Relaxed structures from a DFT study of C at the Σ3 (111)[1-10] symmetric tilt grain boundary in bcc W

They can include metastable forms and reference structures, such as a clean host or a free molecule. Learned potentials proposed many of the starting structures, and made any amorphous part.

A periodic cell (1 C and 128 W atoms), relaxed in r2SCAN:
129
Lattice="12.676 0 0 0 12.676 0 0 0 12.676" pbc="T T T"
W 0.003 3.188 0.002
W 0.003 6.349 0.011
W 3.185 6.341 0.012
W 6.341 6.333 0.001
W 9.496 6.341 0.011
W 0.002 9.491 0.011
W 3.185 9.499 0.011
W 6.341 9.507 0.001
W 9.495 9.499 0.011
W 0.002 12.653 0.001
W 1.584 1.582 1.574
W 4.754 1.582 1.58
W 7.928 1.582 1.58
W 11.097 1.582 1.572
W 4.758 4.747 1.584
W 7.923 4.748 1.584
W 1.59 4.751 1.589
W 11.091 4.752 1.588
W 1.593 7.92 1.59
W 4.761 7.92 1.587
W 7.921 7.92 1.586
W 11.089 7.92 1.59
W 1.589 11.088 1.589
W 4.758 11.092 1.584
W 7.923 11.092 1.584
W 11.091 11.088 1.588
W 0.003 0 3.166
W 3.172 0.001 3.166
W 6.341 0.002 3.166
W 9.51 0 3.166
W 0.003 3.165 3.166
W 3.172 3.164 3.166
W 6.341 3.162 3.166
W 9.51 3.164 3.166
W 0.003 6.335 3.166
W 3.175 6.333 3.166
W 6.341 6.33 3.166
W 9.507 6.333 3.166
W 0.003 9.505 3.166
W 3.175 9.507 3.166
W 6.341 9.51 3.166
W 9.507 9.507 3.166
W 4.759 4.748 4.748
W 7.923 4.748 4.748
W 1.591 4.752 4.744
W 11.092 4.752 4.744
W 1.593 7.92 4.742
W 4.761 7.92 4.746
W 7.921 7.92 4.746
W 11.089 7.92 4.742
W 1.59 11.088 4.744
W 4.759 11.092 4.748
W 7.923 11.093 4.748
W 11.092 11.089 4.744
W 1.584 1.582 4.76
W 4.754 1.582 4.753
W 7.928 1.582 4.752
W 11.098 1.583 4.759
W 6.341 0 6.335
W 9.509 -0.001 6.334
W 0.003 3.187 6.331
W 3.173 3.166 6.334
W 6.341 3.164 6.335
W 9.509 3.166 6.334
W 0.003 6.349 6.321
W 3.186 6.341 6.321
W 6.341 6.334 6.331
W 9.496 6.341 6.321
W 0.003 9.491 6.321
W 3.186 9.499 6.322
W 6.341 9.507 6.331
W 9.496 9.499 6.321
W 0.003 12.653 6.331
W 3.173 12.675 6.335
W 1.558 1.583 7.949
W 4.747 1.582 7.923
W 7.934 1.582 7.922
W 11.123 1.581 7.949
W 1.619 4.796 7.888
W 4.763 4.752 7.917
W 7.919 4.752 7.917
W 11.063 4.796 7.888
W 1.598 7.92 7.909
W 4.765 7.92 7.914
W 7.917 7.92 7.914
W 11.083 7.921 7.909
W 1.618 11.045 7.888
W 11.062 11.044 7.888
W 4.763 11.089 7.916
W 7.918 11.088 7.916
W 6.34 0 9.504
C 0.003 1.582 9.504
W 3.177 3.187 9.504
W 6.341 3.164 9.504
W 9.506 3.188 9.503
W 0.005 3.512 9.504
W 3.186 6.349 9.504
W 6.341 6.335 9.504
W 9.495 6.35 9.504
W 0.003 6.395 9.504
W 0.003 9.445 9.504
W 3.186 9.49 9.504
W 6.341 9.505 9.504
W 9.495 9.491 9.504
W 0.001 12.328 9.504
W 3.175 12.653 9.505
W 9.505 12.653 9.504
W 1.559 1.583 11.06
W 4.748 1.582 11.086
W 7.934 1.582 11.085
W 11.124 1.582 11.059
W 1.619 4.796 11.12
W 4.763 4.752 11.092
W 7.919 4.752 11.092
W 11.063 4.795 11.12
W 1.598 7.919 11.1
W 4.765 7.92 11.094
W 7.917 7.92 11.094
W 11.083 7.92 11.1
W 1.619 11.044 11.12
W 11.063 11.044 11.12
W 4.763 11.089 11.092
W 7.918 11.088 11.091
W 6.34 0 12.673
W 3.173 3.165 12.675
W 6.341 3.164 12.673
W 9.509 3.166 12.674
W 3.172 12.674 12.674
W 9.508 12.675 12.674

A periodic cell (1 C and 127 W atoms), relaxed in r2SCAN:
128
Lattice="12.676 0 0 0 12.676 0 0 0 12.676" pbc="T T T"
W 6.298 0 0
W 9.257 0.001 -0.001
C 11.374 0 0
W 0.041 3.17 0
W 3.179 3.167 -0.001
W 6.342 3.176 0
W 9.52 3.158 -0.001
W 0.011 6.338 0
W 3.181 6.339 0
W 6.351 6.338 -0.001
W 9.52 6.338 0
W 0.041 9.506 0
W 3.179 9.51 -0.001
W 6.343 9.501 0
W 9.52 9.52 0
W 11.148 1.504 1.504
W 11.149 11.172 1.505
W 1.595 1.58 1.58
W 4.762 1.587 1.586
W 7.911 1.605 1.605
W 11.103 4.742 1.583
W 1.594 4.759 1.584
W 4.76 4.755 1.584
W 7.935 4.755 1.583
W 1.595 7.918 1.584
W 4.761 7.922 1.584
W 7.936 7.922 1.583
W 11.103 7.935 1.583
W 1.595 11.098 1.579
W 4.762 11.09 1.586
W 7.912 11.072 1.605
W 0.04 0.001 3.168
W 3.178 0 3.166
W 6.342 0 3.175
W 9.521 0 3.157
W 0.014 3.162 3.162
W 3.171 3.164 3.163
W 6.341 3.175 3.175
W 9.523 3.162 3.161
W 0.012 6.339 3.168
W 3.182 6.339 3.17
W 6.354 6.338 3.169
W 9.524 6.338 3.167
W 0.014 9.516 3.161
W 3.171 9.512 3.163
W 6.341 9.502 3.176
W 9.523 9.515 3.161
W 11.102 1.584 4.741
W 11.107 4.749 4.749
W 11.107 7.928 4.748
W 11.103 11.093 4.74
W 1.595 1.585 4.758
W 4.761 1.585 4.754
W 7.935 1.584 4.755
W 1.593 4.752 4.751
W 4.764 4.754 4.753
W 7.939 4.753 4.752
W 1.593 7.925 4.751
W 4.763 7.923 4.753
W 7.938 7.924 4.752
W 1.595 11.092 4.758
W 4.761 11.092 4.754
W 7.936 11.093 4.754
W 0.011 0.001 6.338
W 3.181 0.001 6.338
W 6.351 0 6.338
W 9.52 0 6.337
W 0.012 3.169 6.338
W 3.183 3.171 6.338
W 6.354 3.169 6.338
W 9.523 3.167 6.337
W 0.006 6.339 6.338
W 3.174 6.338 6.338
W 6.347 6.338 6.337
W 9.517 6.339 6.338
W 0.013 9.508 6.338
W 3.183 9.506 6.337
W 6.354 9.507 6.338
W 9.523 9.51 6.337
W 1.595 1.585 7.918
W 4.761 1.585 7.921
W 7.937 1.583 7.921
W 11.103 1.584 7.935
W 11.107 4.749 7.927
W 1.592 4.752 7.924
W 4.763 4.754 7.922
W 7.938 4.753 7.923
W 1.593 7.924 7.923
W 4.763 7.923 7.922
W 7.938 7.923 7.923
W 11.107 7.927 7.926
W 1.595 11.092 7.917
W 4.761 11.092 7.921
W 7.936 11.093 7.92
W 11.103 11.093 7.934
W 0.041 0 9.506
W 3.178 0.001 9.509
W 6.342 0.001 9.5
W 9.521 0 9.519
W 0.014 3.162 9.514
W 3.171 3.164 9.511
W 6.342 3.176 9.501
W 9.523 3.162 9.514
W 0.013 6.339 9.507
W 3.182 6.338 9.505
W 6.354 6.339 9.505
W 9.525 6.338 9.508
W 0.014 9.514 9.514
W 3.171 9.513 9.511
W 6.342 9.501 9.5
W 9.523 9.515 9.514
W 1.595 1.582 11.095
W 4.762 1.587 11.089
W 7.911 1.605 11.07
W 11.102 4.742 11.092
W 1.594 4.759 11.091
W 4.761 4.755 11.091
W 7.936 4.755 11.092
W 1.594 7.918 11.091
W 4.761 7.922 11.091
W 7.936 7.921 11.092
W 11.102 7.935 11.092
W 1.596 11.096 11.096
W 4.763 11.091 11.089
W 7.912 11.072 11.07
W 11.148 1.503 11.172
W 11.15 11.173 11.171
W 3.139 0.001 12.675

A periodic cell (1 C and 120 W atoms), relaxed in r2SCAN with the first 20 atoms held:
121
Lattice="8.9633 0 0 4.4816 7.7624 0 0 0 28.1601" pbc="T T T"
W 0 0 0
W 4.482 0 0
W 2.241 3.881 0
W 6.722 3.881 0
W 4.482 2.587 1.243
W 8.963 2.587 1.243
W 6.722 6.469 1.243
W 11.204 6.469 1.243
W 2.241 1.294 1.998
W 6.722 1.294 1.998
W 4.482 5.175 1.998
W 8.963 5.175 1.998
W 2.241 1.294 26.162
W 6.722 1.294 26.162
W 4.482 5.175 26.162
W 8.963 5.175 26.162
W 4.482 2.587 26.917
W 8.963 2.587 26.917
W 6.722 6.469 26.917
W 11.204 6.469 26.917
W 0 -0.001 2.898
W 4.482 0 2.899
W 2.241 3.881 2.9
W 6.722 3.88 2.899
W 4.481 2.586 3.859
W 8.962 2.586 3.859
W 6.723 6.467 3.857
W 11.203 6.468 3.86
W 2.239 1.291 4.745
W 6.723 1.291 4.747
W 4.481 5.174 4.745
W 8.962 5.173 4.745
W 2.241 3.878 5.655
W 6.72 3.878 5.656
W 4.482 7.76 5.655
W 8.962 7.761 5.656
W 4.481 2.586 6.584
W 8.964 2.587 6.585
W 6.721 6.467 6.588
W 11.202 6.466 6.584
W 2.239 1.293 7.492
W 6.721 1.292 7.49
W 4.479 5.174 7.491
W 8.963 5.173 7.485
W 4.479 0.002 8.418
W 8.96 0 8.418
W 2.244 3.878 8.419
W 6.719 3.881 8.418
W 4.482 2.585 9.328
W 8.959 2.588 9.326
W 6.72 6.467 9.325
W 11.2 6.469 9.326
W 2.232 1.275 10.219
W 6.72 1.292 10.216
W 4.49 5.187 10.219
W 8.956 5.176 10.2
W 8.951 0.004 11.174
W 2.252 3.87 11.156
W 6.72 3.878 11.177
W 8.961 7.76 11.176
W 4.472 2.588 12.078
W 8.952 2.576 12.083
W 11.204 6.478 12.082
W 6.742 6.453 12.154
W 2.211 1.32 12.834
W 6.697 1.304 12.838
W 9.07 5.109 12.795
W 4.439 5.182 12.835
W 8.93 0.013 14.08
W 2.259 3.866 14.079
W 6.69 3.986 14.08
C 7.563 5.977 14.08
W 8.85 7.73 14.08
W 2.209 1.319 15.325
W 6.696 1.303 15.322
W 4.439 5.182 15.325
W 9.069 5.109 15.364
W 6.741 6.453 16.007
W 4.472 2.588 16.082
W 8.952 2.576 16.077
W 11.204 6.477 16.078
W 8.95 0.004 16.987
W 2.252 3.87 17.004
W 6.72 3.878 16.983
W 8.961 7.76 16.983
W 2.232 1.275 17.941
W 6.72 1.292 17.943
W 4.49 5.187 17.941
W 8.956 5.176 17.959
W 4.482 2.585 18.832
W 8.959 2.588 18.834
W 6.721 6.467 18.835
W 11.199 6.469 18.834
W 4.479 0.001 19.742
W 8.961 0 19.742
W 2.244 3.878 19.741
W 6.719 3.881 19.742
W 2.24 1.293 20.668
W 6.722 1.292 20.67
W 4.479 5.174 20.668
W 8.963 5.173 20.675
W 4.481 2.586 21.576
W 8.963 2.587 21.576
W 6.721 6.467 21.572
W 11.202 6.465 21.576
W 2.241 3.878 22.505
W 6.72 3.878 22.504
W 4.481 7.759 22.505
W 8.962 7.761 22.504
W 2.24 1.291 23.415
W 6.723 1.291 23.413
W 4.481 5.174 23.415
W 8.962 5.173 23.415
W 4.482 2.586 24.301
W 8.962 2.586 24.3
W 6.722 6.467 24.303
W 11.203 6.468 24.3
W -0.001 0 25.262
W 4.482 0 25.261
W 2.24 3.881 25.26
W 6.722 3.88 25.261

A periodic cell (1 C and 120 W atoms), relaxed in r2SCAN with the first 20 atoms held:
121
Lattice="8.9633 0 0 4.4816 7.7624 0 0 0 28.1601" pbc="T T T"
W 0 0 0
W 4.482 0 0
W 2.241 3.881 0
W 6.722 3.881 0
W 4.482 2.587 1.243
W 8.963 2.587 1.243
W 6.722 6.469 1.243
W 11.204 6.469 1.243
W 2.241 1.294 1.998
W 6.722 1.294 1.998
W 4.482 5.175 1.998
W 8.963 5.175 1.998
W 2.241 1.294 26.162
W 6.722 1.294 26.162
W 4.482 5.175 26.162
W 8.963 5.175 26.162
W 4.482 2.587 26.917
W 8.963 2.587 26.917
W 6.722 6.469 26.917
W 11.204 6.469 26.917
W 0 -0.001 2.899
W 4.482 -0.001 2.899
W 2.241 3.88 2.899
W 6.723 3.88 2.899
W 4.482 2.585 3.86
W 8.963 2.585 3.859
W 6.723 6.467 3.858
W 11.204 6.466 3.859
W 2.241 1.291 4.746
W 6.723 1.291 4.746
W 4.482 5.171 4.744
W 8.963 5.171 4.744
W 2.241 3.876 5.656
W 6.723 3.877 5.655
W 4.482 7.757 5.654
W 8.963 7.757 5.654
W 4.482 2.584 6.585
W 8.964 2.584 6.585
W 6.723 6.463 6.585
W 11.205 6.463 6.584
W 2.241 1.291 7.492
W 6.722 1.288 7.488
W 4.48 5.168 7.49
W 8.966 5.168 7.491
W 2.241 3.876 8.422
W 6.723 3.876 8.417
W 4.482 7.759 8.415
W 8.964 7.759 8.415
W 4.48 2.582 9.33
W 8.966 2.582 9.33
W 6.723 6.464 9.315
W 11.205 6.459 9.329
W 2.241 1.279 10.228
W 6.723 1.287 10.212
W 4.489 5.17 10.223
W 8.958 5.17 10.223
W 2.242 3.87 11.181
W 6.723 3.866 11.17
W 4.482 7.757 11.162
W 8.964 7.756 11.162
W 4.475 2.584 12.08
W 8.971 2.584 12.079
W 11.204 6.449 12.064
W 6.723 6.452 12.07
W 6.724 1.283 12.826
W 2.242 1.283 12.881
W 4.486 5.168 12.863
W 8.96 5.168 12.864
W 9.002 7.749 14.019
W 13.406 7.75 14.018
W 6.723 3.83 14.073
W 2.241 3.877 14.078
W 6.722 6.47 14.871
W 6.721 1.243 15.332
W 2.24 1.377 15.395
W 4.43 5.101 15.365
W 9.013 5.101 15.366
W 4.498 2.561 16.088
W 8.945 2.561 16.088
W 11.204 6.448 16.084
C 6.722 7.421 16.782
W 4.581 7.687 16.924
W 8.862 7.687 16.924
W 6.722 3.867 16.962
W 11.204 3.884 17.007
W 6.722 1.278 17.938
W 2.24 1.403 18.036
W 4.475 5.129 17.958
W 8.969 5.129 17.959
W 4.499 2.565 18.839
W 8.944 2.566 18.839
W 6.722 6.47 18.759
W 11.204 6.479 18.822
W 6.722 3.875 19.737
W 4.481 7.751 19.728
W 8.963 7.751 19.728
W 11.204 3.893 19.761
W 2.24 1.292 20.691
W 6.722 1.284 20.667
W 4.486 5.171 20.665
W 8.958 5.171 20.665
W 4.484 2.58 21.58
W 8.959 2.58 21.58
W 6.722 6.464 21.562
W 11.204 6.47 21.576
W 2.24 3.881 22.506
W 6.722 3.879 22.5
W 4.481 7.755 22.501
W 8.963 7.755 22.501
W 2.241 1.288 23.418
W 6.722 1.29 23.41
W 4.483 5.171 23.413
W 8.961 5.172 23.413
W 4.482 2.586 24.301
W 8.962 2.586 24.301
W 6.722 6.469 24.301
W 11.204 6.466 24.3
W 2.241 3.879 25.262
W 6.722 3.88 25.26
W 4.48 7.76 25.257
W 8.964 7.76 25.257

A periodic cell (120 W atoms), relaxed in r2SCAN with the first 20 atoms held:
120
Lattice="8.9633 0 0 4.4816 7.7624 0 0 0 28.1601" pbc="T T T"
W 0 0 0
W 4.482 0 0
W 2.241 3.881 0
W 6.722 3.881 0
W 4.482 2.587 1.243
W 8.963 2.587 1.243
W 6.722 6.469 1.243
W 11.204 6.469 1.243
W 2.241 1.294 1.998
W 6.722 1.294 1.998
W 4.482 5.175 1.998
W 8.963 5.175 1.998
W 2.241 1.294 26.162
W 6.722 1.294 26.162
W 4.482 5.175 26.162
W 8.963 5.175 26.162
W 4.482 2.587 26.917
W 8.963 2.587 26.917
W 6.722 6.469 26.917
W 11.204 6.469 26.917
W 0 -0.001 2.901
W 4.482 -0.001 2.9
W 2.241 3.88 2.901
W 6.723 3.88 2.899
W 4.482 2.586 3.862
W 8.963 2.585 3.861
W 6.723 6.467 3.858
W 11.204 6.468 3.861
W 2.241 1.292 4.747
W 6.723 1.291 4.748
W 4.482 5.172 4.747
W 8.963 5.172 4.747
W 2.241 3.878 5.659
W 6.723 3.879 5.659
W 4.483 7.758 5.659
W 8.963 7.758 5.66
W 4.481 2.585 6.589
W 8.965 2.585 6.589
W 6.723 6.466 6.591
W 11.205 6.465 6.589
W 2.241 1.294 7.498
W 6.722 1.291 7.493
W 4.479 5.17 7.498
W 8.967 5.17 7.498
W 2.241 3.879 8.426
W 6.723 3.879 8.421
W 4.482 7.761 8.421
W 8.964 7.761 8.421
W 4.482 2.585 9.337
W 8.964 2.585 9.337
W 6.723 6.465 9.319
W 11.205 6.465 9.336
W 2.241 1.281 10.232
W 6.723 1.29 10.211
W 4.49 5.176 10.232
W 8.956 5.176 10.232
W 2.241 3.876 11.179
W 6.723 3.875 11.179
W 4.481 7.759 11.178
W 8.965 7.759 11.178
W 4.476 2.587 12.081
W 8.97 2.586 12.081
W 6.723 6.463 12.099
W 11.205 6.455 12.079
W 6.724 1.287 12.824
W 2.242 1.302 12.879
W 4.47 5.163 12.88
W 8.976 5.163 12.88
W 4.494 0.003 14.07
W 8.951 0.003 14.07
W 2.241 3.875 14.062
W 6.723 3.861 14.072
W 6.722 6.465 14.837
W 6.721 1.29 15.319
W 2.24 1.344 15.383
W 4.434 5.143 15.383
W 9.01 5.144 15.384
W 4.486 2.58 16.089
W 8.958 2.58 16.089
W 11.204 6.471 16.089
W 4.503 7.745 16.95
W 8.94 7.745 16.95
W 2.24 3.878 17
W 6.722 3.904 16.951
W 6.722 1.292 17.944
W 2.24 1.269 17.956
W 4.5 5.183 17.957
W 8.944 5.183 17.957
W 4.487 2.581 18.83
W 8.956 2.581 18.83
W 6.722 6.467 18.826
W 11.203 6.475 18.83
W 4.483 -0.001 19.734
W 8.962 0 19.734
W 2.24 3.88 19.734
W 6.722 3.879 19.733
W 2.24 1.298 20.669
W 6.723 1.293 20.662
W 4.477 5.171 20.668
W 8.967 5.171 20.668
W 4.481 2.587 21.574
W 8.963 2.587 21.574
W 6.722 6.468 21.559
W 11.204 6.466 21.574
W 2.24 3.88 22.501
W 6.722 3.879 22.498
W 4.481 7.76 22.497
W 8.963 7.761 22.497
W 2.241 1.289 23.412
W 6.722 1.292 23.409
W 4.484 5.175 23.413
W 8.96 5.175 23.413
W 4.482 2.586 24.299
W 8.963 2.587 24.299
W 6.722 6.468 24.302
W 11.204 6.468 24.298
W 4.482 0 25.259
W 8.962 0 25.259
W 2.241 3.88 25.258
W 6.722 3.88 25.26

A periodic cell (1 C and 120 W atoms), relaxed in r2SCAN with the first 20 atoms held:
121
Lattice="8.9633 0 0 4.4816 7.7624 0 0 0 28.1601" pbc="T T T"
W 0 0 0
W 4.482 0 0
W 2.241 3.881 0
W 6.722 3.881 0
W 4.482 2.587 1.243
W 8.963 2.587 1.243
W 6.722 6.469 1.243
W 11.204 6.469 1.243
W 2.241 1.294 1.998
W 6.722 1.294 1.998
W 4.482 5.175 1.998
W 8.963 5.175 1.998
W 2.241 1.294 26.162
W 6.722 1.294 26.162
W 4.482 5.175 26.162
W 8.963 5.175 26.162
W 4.482 2.587 26.917
W 8.963 2.587 26.917
W 6.722 6.469 26.917
W 11.204 6.469 26.917
W 4.482 0.011 2.893
W 8.963 0.011 2.892
W 6.723 3.892 2.893
W 11.204 3.892 2.893
W 4.482 2.609 3.853
W 8.963 2.607 3.854
W 6.723 6.489 3.855
W 11.204 6.489 3.854
W 2.24 1.319 4.736
W 6.725 1.32 4.736
W 4.482 5.205 4.733
W 8.964 5.202 4.737
W 4.482 0.034 5.644
W 8.964 0.035 5.647
W 6.723 3.917 5.644
W 11.204 3.917 5.644
W 4.483 2.634 6.557
W 8.964 2.633 6.574
W 6.723 6.513 6.574
W 11.205 6.513 6.574
W 2.241 1.343 7.476
W 6.724 1.342 7.476
W 4.482 5.234 7.476
W 8.964 5.228 7.481
W 4.483 0.059 8.395
W 8.964 0.07 8.405
W 6.727 3.944 8.396
W 11.201 3.944 8.396
W 8.964 2.644 9.316
W 4.483 2.655 9.262
W 6.725 6.54 9.325
W 11.204 6.54 9.325
W 2.236 1.365 10.199
W 6.729 1.365 10.199
W 8.964 5.224 10.207
W 4.483 5.29 10.18
W 6.759 3.966 11.142
W 11.171 3.966 11.142
W 4.483 0.037 11.159
W 8.965 0.096 11.201
W 4.483 2.854 11.875
W 8.964 2.624 12.122
W 6.722 6.516 12.088
W 11.207 6.516 12.088
W 2.338 1.36 12.827
W 6.628 1.36 12.827
W 8.965 5.194 12.831
W 4.484 5.274 12.846
C 4.483 1.246 13.005
W 2.264 3.867 14.098
W 6.7 3.867 14.098
W 4.482 7.738 14.118
W 8.963 7.513 14.256
W 2.209 1.198 15.334
W 6.752 1.198 15.334
W 8.962 5.01 15.341
W 4.48 5.087 15.341
W 4.481 2.497 16.112
W 8.962 2.49 16.112
W 6.723 6.367 16.119
W 11.201 6.367 16.119
W 2.247 3.786 17.009
W 6.713 3.787 17.009
W 4.481 7.668 17.013
W 8.962 7.67 17.034
W 2.236 1.212 17.965
W 6.726 1.212 17.965
W 4.481 5.094 17.965
W 8.962 5.088 17.973
W 4.481 2.511 18.847
W 8.962 2.511 18.854
W 6.721 6.393 18.855
W 11.204 6.393 18.855
W 2.241 3.814 19.759
W 6.72 3.814 19.759
W 4.481 7.696 19.759
W 8.963 7.698 19.76
W 2.239 1.236 20.686
W 6.723 1.236 20.686
W 4.481 5.117 20.685
W 8.963 5.117 20.687
W 4.481 2.537 21.587
W 8.962 2.538 21.588
W 6.722 6.42 21.587
W 11.203 6.42 21.587
W 2.241 3.84 22.516
W 6.721 3.84 22.516
W 4.481 7.722 22.517
W 8.963 7.721 22.517
W 2.24 1.262 23.424
W 6.722 1.262 23.424
W 4.481 5.144 23.422
W 8.963 5.143 23.423
W 4.481 2.564 24.306
W 8.963 2.565 24.306
W 6.722 6.446 24.307
W 11.204 6.445 24.307
W 2.241 3.87 25.267
W 6.722 3.87 25.267
W 4.481 7.75 25.267
W 8.963 7.75 25.267

A periodic cell (1 C and 119 W atoms), relaxed in r2SCAN with the first 20 atoms held:
120
Lattice="8.9633 0 0 4.4816 7.7624 0 0 0 28.1601" pbc="T T T"
W 0 0 0
W 4.482 0 0
W 2.241 3.881 0
W 6.722 3.881 0
W 4.482 2.587 1.243
W 8.963 2.587 1.243
W 6.722 6.469 1.243
W 11.204 6.469 1.243
W 2.241 1.294 1.998
W 6.722 1.294 1.998
W 4.482 5.175 1.998
W 8.963 5.175 1.998
W 2.241 1.294 26.162
W 6.722 1.294 26.162
W 4.482 5.175 26.162
W 8.963 5.175 26.162
W 4.482 2.587 26.917
W 8.963 2.587 26.917
W 6.722 6.469 26.917
W 11.204 6.469 26.917
W 0.001 -0.001 2.923
W 4.482 -0.001 2.923
W 2.241 3.88 2.923
W 6.723 3.88 2.92
W 4.481 2.585 3.88
W 8.964 2.585 3.88
W 6.722 6.468 3.878
W 11.204 6.467 3.879
W 2.241 1.29 4.785
W 6.722 1.293 4.784
W 4.484 5.171 4.783
W 8.961 5.172 4.783
W 2.241 3.874 5.696
W 6.722 3.877 5.698
W 4.484 7.76 5.699
W 8.961 7.76 5.699
W 4.48 2.582 6.641
W 8.966 2.582 6.641
W 6.723 6.469 6.643
W 11.204 6.468 6.629
W 6.722 1.294 7.543
W 4.483 5.169 7.536
W 8.961 5.169 7.536
W 2.241 1.29 7.563
W 0.004 0.003 8.488
W 4.477 0.003 8.487
W 2.24 3.874 8.473
W 6.722 3.872 8.483
W 4.468 2.573 9.413
W 8.976 2.573 9.413
W 6.722 6.478 9.395
W 11.204 6.469 9.373
W 6.722 1.309 10.295
W 4.505 5.16 10.269
W 8.939 5.16 10.269
W 2.242 1.286 10.407
W 6.721 3.863 11.231
W 11.204 3.939 11.2
W 4.493 7.732 11.242
W 8.952 7.732 11.243
W 11.203 6.453 12.113
W 4.302 2.446 12.342
W 9.135 2.457 12.328
W 6.721 6.57 12.304
C 2.236 2.291 12.684
W 4.504 5.14 12.829
W 8.939 5.142 12.829
W 6.727 1.263 12.865
W 6.721 3.832 14.026
W 11.201 4.028 14.068
W 9.029 7.698 14.076
W 13.379 7.696 14.077
W 2.239 1.324 14.689
W 6.719 1.266 15.311
W 4.481 5.176 15.286
W 8.96 5.176 15.287
W 4.443 2.567 15.93
W 8.996 2.567 15.929
W 6.721 6.502 15.919
W 11.203 6.454 16.065
W 0.039 0.015 16.89
W 4.438 0.015 16.891
W 2.239 3.838 16.892
W 6.72 3.878 16.918
W 2.239 1.284 17.784
W 6.72 1.297 17.887
W 4.488 5.169 17.881
W 8.953 5.169 17.881
W 4.471 2.581 18.76
W 8.971 2.581 18.76
W 6.721 6.474 18.765
W 11.203 6.465 18.77
W 0.005 0.003 19.671
W 4.473 0.002 19.671
W 2.239 3.871 19.671
W 6.721 3.879 19.679
W 2.24 1.292 20.601
W 6.721 1.29 20.62
W 4.478 5.173 20.619
W 8.964 5.173 20.619
W 4.478 2.585 21.521
W 8.964 2.585 21.521
W 6.721 6.467 21.52
W 11.203 6.466 21.527
W 2.24 3.875 22.464
W 6.721 3.878 22.462
W 4.484 7.761 22.464
W 8.959 7.761 22.464
W 2.24 1.291 23.375
W 6.721 1.292 23.376
W 4.483 5.173 23.376
W 8.961 5.173 23.376
W 4.481 2.587 24.282
W 8.962 2.587 24.281
W 6.722 6.467 24.282
W 11.204 6.468 24.28
W 0 0 25.237
W 4.481 0 25.238
W 2.24 3.881 25.236
W 6.722 3.88 25.239

A slab (1 C and 120 W atoms), relaxed in r2SCAN with the first 20 atoms held:
121
Lattice="8.9633 0 0 4.4816 7.7624 0 0 0 39.32" pbc="T T F"
W 2.237 1.299 18.134
W 6.719 1.299 18.134
W 4.478 5.181 18.134
W 8.96 5.181 18.134
W 4.478 2.593 18.867
W 8.96 2.593 18.867
W 6.719 6.474 18.867
W 11.2 6.474 18.867
W 4.478 0.006 20.116
W 8.959 0.006 20.116
W 6.719 3.887 20.116
W 11.2 3.887 20.116
W 4.478 2.593 21.348
W 8.96 2.593 21.348
W 6.719 6.474 21.348
W 11.2 6.474 21.348
W 2.237 1.299 22.105
W 6.719 1.299 22.105
W 4.478 5.181 22.105
W 8.96 5.181 22.105
C 7.67 5.92 6.073
W 6.744 4.085 6.391
W 8.797 7.642 6.394
W 8.943 0.012 6.478
W 2.332 3.827 6.451
W 2.21 1.325 7.228
W 6.685 1.317 7.157
W 4.439 5.188 7.227
W 9.146 5.069 7.274
W 4.503 2.575 7.923
W 6.663 6.503 7.898
W 8.914 2.558 7.964
W 11.205 6.526 7.964
W 6.72 3.908 8.939
W 8.94 7.753 8.939
W 8.929 0.022 8.979
W 2.271 3.865 8.984
W 6.701 1.307 9.84
W 2.229 1.295 9.863
W 4.476 5.187 9.863
W 8.965 5.176 9.889
W 4.483 2.589 10.795
W 8.948 2.6 10.796
W 6.715 6.475 10.8
W 11.189 6.48 10.796
W 4.473 0.008 11.701
W 8.957 0.008 11.71
W 6.713 3.89 11.701
W 11.202 3.886 11.715
W 2.233 1.302 12.633
W 6.715 1.3 12.631
W 4.473 5.181 12.633
W 8.959 5.18 12.639
W 4.478 2.592 13.53
W 8.955 2.594 13.53
W 6.718 6.474 13.529
W 11.197 6.476 13.53
W 4.474 0.006 14.457
W 8.958 0.005 14.459
W 6.715 3.887 14.457
W 11.2 3.885 14.46
W 2.235 1.299 15.365
W 6.717 1.299 15.366
W 4.476 5.181 15.365
W 8.958 5.18 15.367
W 4.478 2.593 16.259
W 8.957 2.593 16.258
W 6.718 6.474 16.259
W 11.199 6.475 16.258
W 4.478 0.006 17.218
W 8.959 0.005 17.218
W 6.718 3.887 17.217
W 11.201 3.886 17.218
W 4.478 0.006 23.009
W 8.959 0.006 23.009
W 6.719 3.887 23.009
W 11.201 3.887 23.009
W 4.478 2.593 23.971
W 8.96 2.593 23.971
W 6.719 6.474 23.97
W 11.2 6.474 23.971
W 2.237 1.298 24.851
W 6.719 1.299 24.852
W 4.478 5.18 24.851
W 8.96 5.18 24.852
W 4.478 0.004 25.767
W 8.96 0.004 25.767
W 6.719 3.885 25.767
W 11.201 3.885 25.767
W 4.478 2.592 26.68
W 8.96 2.592 26.68
W 6.719 6.473 26.68
W 11.201 6.473 26.68
W 2.237 1.299 27.597
W 6.719 1.299 27.597
W 4.478 5.18 27.597
W 8.96 5.18 27.598
W 4.478 0.005 28.522
W 8.96 0.005 28.522
W 6.719 3.886 28.522
W 11.201 3.886 28.522
W 4.478 2.592 29.453
W 8.96 2.592 29.453
W 6.719 6.473 29.453
W 11.201 6.473 29.453
W 2.237 1.297 30.334
W 6.719 1.297 30.334
W 4.478 5.178 30.334
W 8.96 5.178 30.334
W 4.478 0.003 31.383
W 8.96 0.003 31.383
W 6.719 3.884 31.383
W 11.201 3.884 31.383
W 4.478 2.59 32.097
W 8.96 2.59 32.097
W 6.719 6.471 32.097
W 11.201 6.471 32.097
W 2.237 1.296 32.825
W 6.719 1.296 32.825
W 4.478 5.177 32.825
W 8.96 5.177 32.825
